Relaxed structures from a DFT study of a free-standing (-101) film of 8 cation layers cut from monoclinic (P21/c) Hf0.5Zr0.5O2; Hf and Zr in alternate planes, with 2 × (O replaced by 2 F) on each face per 35 Å² cell

They can include metastable forms, forms that only their symmetry keeps from distorting, and reference structures, such as a clean host or a free molecule. Many lattices were held, and may come from another functional. Learned potentials proposed many of the starting structures, and made any amorphous part.

A film (8 F, 8 Hf, 28 O and 8 Zr atoms), relaxed in r2SCAN+rVV10:
52
Lattice="5.2088 0 0 0 6.7262 0 0 0 32.1" pbc="T T F"
F 0.069 0.922 7.001
F 3.632 4.325 8.035
F 0.986 3.058 8.289
Hf 0.301 1.139 8.871
O 1.119 5.957 9.147
Zr 5.024 4.4 9.339
F 3.92 6.546 9.326
O 4.368 2.433 9.952
O 1.807 1.387 10.201
Zr 2.349 6.139 10.831
O 1.387 4.132 11
O 3.917 4.65 11.142
Hf 2.872 2.664 11.348
O 3.476 0.727 12.005
O 0.872 6.329 12.195
Hf 0.25 4.386 12.806
O 1.29 2.414 12.949
O 3.975 2.921 13.182
Zr 5.003 0.918 13.348
O 4.353 5.675 13.971
O 1.75 4.6 14.16
Zr 2.401 2.64 14.79
O 1.368 0.651 14.949
O 3.89 1.139 15.185
Hf 2.845 5.891 15.325
O 3.457 3.953 15.974
O 0.852 2.831 16.123
Hf 0.24 0.892 16.773
O 1.286 5.644 16.913
O 3.972 6.132 17.149
Zr 5.005 4.143 17.308
O 4.355 2.185 17.938
O 1.748 1.108 18.128
Zr 2.399 5.865 18.749
O 1.37 3.863 18.917
O 3.895 4.369 19.149
Hf 2.855 2.397 19.292
O 3.478 0.454 19.901
O 0.873 6.055 20.094
Hf 0.268 4.118 20.751
O 1.314 2.132 20.957
O 3.992 2.65 21.097
Zr 4.953 0.643 21.266
O 4.411 5.397 21.896
O 1.762 4.349 22.149
F 1.316 0.235 22.772
Zr 2.42 2.382 22.76
O 3.724 0.825 22.951
Hf 2.907 5.643 23.228
F 3.593 3.723 23.806
F 1.03 2.452 24.067
F 2.684 5.859 25.099

A film (8 F, 8 Hf, 28 O and 8 Zr atoms), relaxed in r2SCAN+rVV10:
52
Lattice="5.2088 0 0 0 6.7262 0 0 0 32.1" pbc="T T F"
F 0.066 0.899 6.996
F 3.621 4.3 8.042
F 0.979 3.037 8.281
Hf 0.3 1.117 8.865
O 1.116 5.935 9.138
Zr 5.023 4.378 9.337
F 3.92 6.523 9.324
O 4.373 2.408 9.956
O 1.812 1.364 10.189
Zr 2.346 6.117 10.824
O 1.386 4.112 10.991
O 3.915 4.628 11.14
Hf 2.867 2.642 11.343
O 3.462 0.702 12.01
O 0.856 6.308 12.175
Hf 0.247 4.365 12.799
O 1.284 2.396 12.934
O 3.972 2.897 13.178
Zr 5.003 0.895 13.338
O 4.37 5.649 13.987
O 1.771 4.584 14.13
Zr 2.401 2.624 14.777
O 1.371 0.638 14.922
O 3.886 1.115 15.18
Hf 2.835 5.87 15.321
O 3.427 3.926 15.996
O 0.819 2.823 16.072
Hf 0.228 0.87 16.74
O 1.274 5.64 16.876
O 3.966 6.11 17.153
Zr 5.024 4.135 17.289
O 1.8 1.095 18.027
O 4.412 2.162 17.956
Zr 2.393 5.876 18.754
O 1.373 3.904 18.862
Hf 2.824 2.387 19.21
O 3.901 4.353 19.162
O 3.385 0.446 19.978
O 0.742 6.074 19.985
O 1.277 2.213 20.739
Hf 0.162 4.135 20.722
O 3.902 2.644 21.065
Zr 5.042 0.675 21.282
F 2.045 4.586 21.657
O 4.49 5.424 22
Zr 2.409 2.299 22.537
O 1.426 0.439 22.687
F 0.542 3.123 22.924
O 3.849 0.93 23.016
Hf 2.895 5.872 23.22
F 3.018 3.788 23.811
F 2.851 6.057 25.104

A film (8 F, 8 Hf, 28 O and 8 Zr atoms), relaxed in r2SCAN+rVV10:
52
Lattice="5.2088 0 0 0 6.7262 0 0 0 32.1" pbc="T T F"
F 0.245 0.677 6.98
F 0.408 2.946 8.272
Hf 0.287 0.861 8.865
O 1.241 5.803 9.068
F 3.143 3.609 9.164
O 4.027 6.293 9.397
Zr 5.012 4.434 9.549
O 1.882 1.31 10.084
F 4.647 2.147 10.429
Zr 2.435 6.058 10.802
O 1.295 4.091 11.019
O 3.879 4.52 11.348
Hf 2.762 2.598 11.362
O 3.341 0.658 12.101
O 0.772 6.286 12.103
O 1.292 2.383 12.918
Hf 0.216 4.347 12.878
O 3.974 2.828 13.225
Zr 4.995 0.856 13.33
O 1.816 4.575 14.12
O 4.411 5.635 14.073
Zr 2.418 2.601 14.795
O 1.362 0.629 14.92
O 3.874 1.09 15.214
Hf 2.823 5.861 15.353
O 3.402 3.904 16.038
O 0.797 2.817 16.06
Hf 0.218 0.86 16.746
O 1.27 5.631 16.885
O 3.966 6.092 17.179
Zr 5.022 4.119 17.304
O 1.806 1.086 18.027
O 4.421 2.147 17.98
Zr 2.391 5.865 18.769
O 1.369 3.893 18.874
Hf 2.821 2.374 19.222
O 3.896 4.338 19.181
O 3.378 0.434 19.995
O 0.738 6.063 19.998
Hf 0.158 4.123 20.736
O 1.275 2.201 20.751
O 3.9 2.63 21.08
Zr 5.039 0.664 21.298
F 2.042 4.574 21.673
O 4.487 5.411 22.015
Zr 2.408 2.287 22.551
O 1.424 0.427 22.702
F 0.539 3.108 22.938
O 3.846 0.918 23.032
Hf 2.892 5.86 23.235
F 3.014 3.775 23.827
F 2.849 6.044 25.12
